Relaxed structures: CoAl(110) on ZrO2(001) (baddeleyite structure)

The metal film is strained to fit the substrate, and the learned potential PET-MAD placed it. DFT then relaxed the substrate's upper half and the film's two nearest planes, with the rest of the film rigid.

The substrate's slab alone (64 O and 32 Zr atoms), relaxed in r2SCAN+rVV10:
96
Lattice="5.1307 0 0 0 20.9295 0 0 0 28.54" pbc="T T F"
O 1.502 1.522 5.5
O 1.502 6.755 5.5
O 1.502 11.987 5.5
O 1.502 17.219 5.5
O 3.831 4.196 5.853
O 3.831 9.428 5.853
O 3.831 14.66 5.853
O 3.831 19.893 5.853
Zr 0.28 0.241 6.418
Zr 0.28 5.473 6.418
Zr 0.28 10.706 6.418
Zr 0.28 15.938 6.418
Zr 2.656 2.785 6.655
Zr 2.656 8.018 6.655
Zr 2.656 13.25 6.655
Zr 2.656 18.483 6.655
O 4.166 1.551 7.164
O 4.166 6.784 7.164
O 4.166 12.016 7.164
O 4.166 17.248 7.164
O 1.073 3.913 7.59
O 1.073 9.145 7.59
O 1.073 14.378 7.59
O 1.073 19.61 7.59
O 1.43 1.223 8.071
O 1.43 6.456 8.071
O 1.43 11.688 8.071
O 1.43 16.92 8.071
O 3.413 3.55 8.598
O 3.413 8.783 8.598
O 3.413 14.015 8.598
O 3.413 19.247 8.598
Zr 5.085 2.394 9.004
Zr 5.085 7.626 9.004
Zr 5.085 12.858 9.004
Zr 5.085 18.091 9.004
Zr 2.214 4.996 9.369
Zr 2.214 10.229 9.369
Zr 2.214 15.461 9.369
Zr 2.214 20.693 9.369
O 3.872 0.945 9.763
O 3.872 6.177 9.763
O 3.872 11.409 9.763
O 3.872 16.642 9.763
O 0.624 3.881 10.402
O 0.624 9.114 10.402
O 0.624 14.346 10.402
O 0.624 19.578 10.402
O 1.077 1.329 10.714
O 1.077 6.562 10.714
O 1.077 11.794 10.714
O 1.077 17.026 10.714
O 3.002 4.274 11.239
O 3.002 9.506 11.239
O 3.002 14.738 11.239
O 3.002 19.971 11.239
Zr 4.639 0.237 11.675
Zr 4.639 5.469 11.675
Zr 4.639 10.702 11.675
Zr 4.639 15.934 11.675
Zr 1.778 2.849 12.033
Zr 1.778 8.081 12.033
Zr 1.778 13.313 12.033
Zr 1.778 18.546 12.033
O 3.437 1.673 12.448
O 3.437 6.905 12.448
O 3.437 12.138 12.448
O 3.437 17.37 12.448
O 0.306 4.016 12.957
O 0.306 9.249 12.957
O 0.306 14.481 12.957
O 0.306 19.713 12.957
O 0.647 1.33 13.477
O 0.647 6.562 13.477
O 0.647 11.794 13.477
O 0.647 17.027 13.477
O 2.706 3.705 13.861
O 2.706 8.937 13.861
O 2.706 14.169 13.861
O 2.706 19.402 13.861
Zr 4.199 2.454 14.391
Zr 4.199 7.686 14.391
Zr 4.199 12.918 14.391
Zr 4.199 18.151 14.391
Zr 1.453 5.004 14.624
Zr 1.453 10.237 14.624
Zr 1.453 15.469 14.624
Zr 1.453 20.701 14.624
O 3.021 1.054 15.202
O 3.021 6.287 15.202
O 3.021 11.519 15.202
O 3.021 16.751 15.202
O 0.226 3.724 15.535
O 0.226 8.956 15.535
O 0.226 14.188 15.535
O 0.226 19.421 15.535

The strained film alone (36 Al and 36 Co atoms), relaxed in r2SCAN+rVV10:
72
Lattice="5.1307 0 0 0 20.9295 0 0 0 28.54" pbc="T T F"
Al 3.269 2.161 17.754
Al 1.559 4.486 17.754
Al 4.98 6.812 17.754
Al 3.269 9.137 17.754
Al 1.559 11.463 17.754
Al 4.98 13.788 17.754
Al 3.269 16.114 17.754
Al 1.559 18.439 17.754
Al 4.98 20.765 17.754
Co 0.706 2.16 17.888
Co 4.126 4.486 17.888
Co 2.416 6.811 17.888
Co 0.706 9.137 17.888
Co 4.126 11.462 17.888
Co 2.416 13.788 17.888
Co 0.706 16.113 17.888
Co 4.126 18.439 17.888
Co 2.416 20.764 17.888
Al 1.556 0.996 19.768
Co 4.123 0.995 19.802
Co 2.413 3.321 19.802
Al 4.977 3.321 19.768
Co 0.703 5.646 19.802
Al 3.266 5.647 19.768
Al 1.556 7.972 19.768
Co 4.123 7.972 19.802
Co 2.413 10.297 19.802
Al 4.977 10.298 19.768
Co 0.703 12.623 19.802
Al 3.266 12.623 19.768
Al 1.556 14.949 19.768
Co 4.123 14.948 19.802
Co 2.413 17.274 19.802
Al 4.977 17.274 19.768
Co 0.703 19.599 19.802
Al 3.266 19.6 19.768
Co 0.703 2.158 21.74
Al 3.268 2.158 21.74
Al 1.558 4.484 21.74
Co 4.123 4.484 21.74
Co 2.413 6.809 21.74
Al 4.978 6.809 21.74
Co 0.703 9.135 21.74
Al 3.268 9.135 21.74
Al 1.558 11.46 21.74
Co 4.123 11.46 21.74
Co 2.413 13.786 21.74
Al 4.978 13.786 21.74
Co 0.703 16.111 21.74
Al 3.268 16.111 21.74
Al 1.558 18.437 21.74
Co 4.123 18.437 21.74
Co 2.413 20.762 21.74
Al 4.978 20.762 21.74
Al 1.558 0.996 23.732
Co 4.123 0.996 23.732
Co 2.413 3.321 23.732
Al 4.978 3.321 23.732
Co 0.703 5.646 23.732
Al 3.268 5.646 23.732
Al 1.558 7.972 23.732
Co 4.123 7.972 23.732
Co 2.413 10.297 23.732
Al 4.978 10.297 23.732
Co 0.703 12.623 23.732
Al 3.268 12.623 23.732
Al 1.558 14.948 23.732
Co 4.123 14.948 23.732
Co 2.413 17.274 23.732
Al 4.978 17.274 23.732
Co 0.703 19.599 23.732
Al 3.268 19.599 23.732
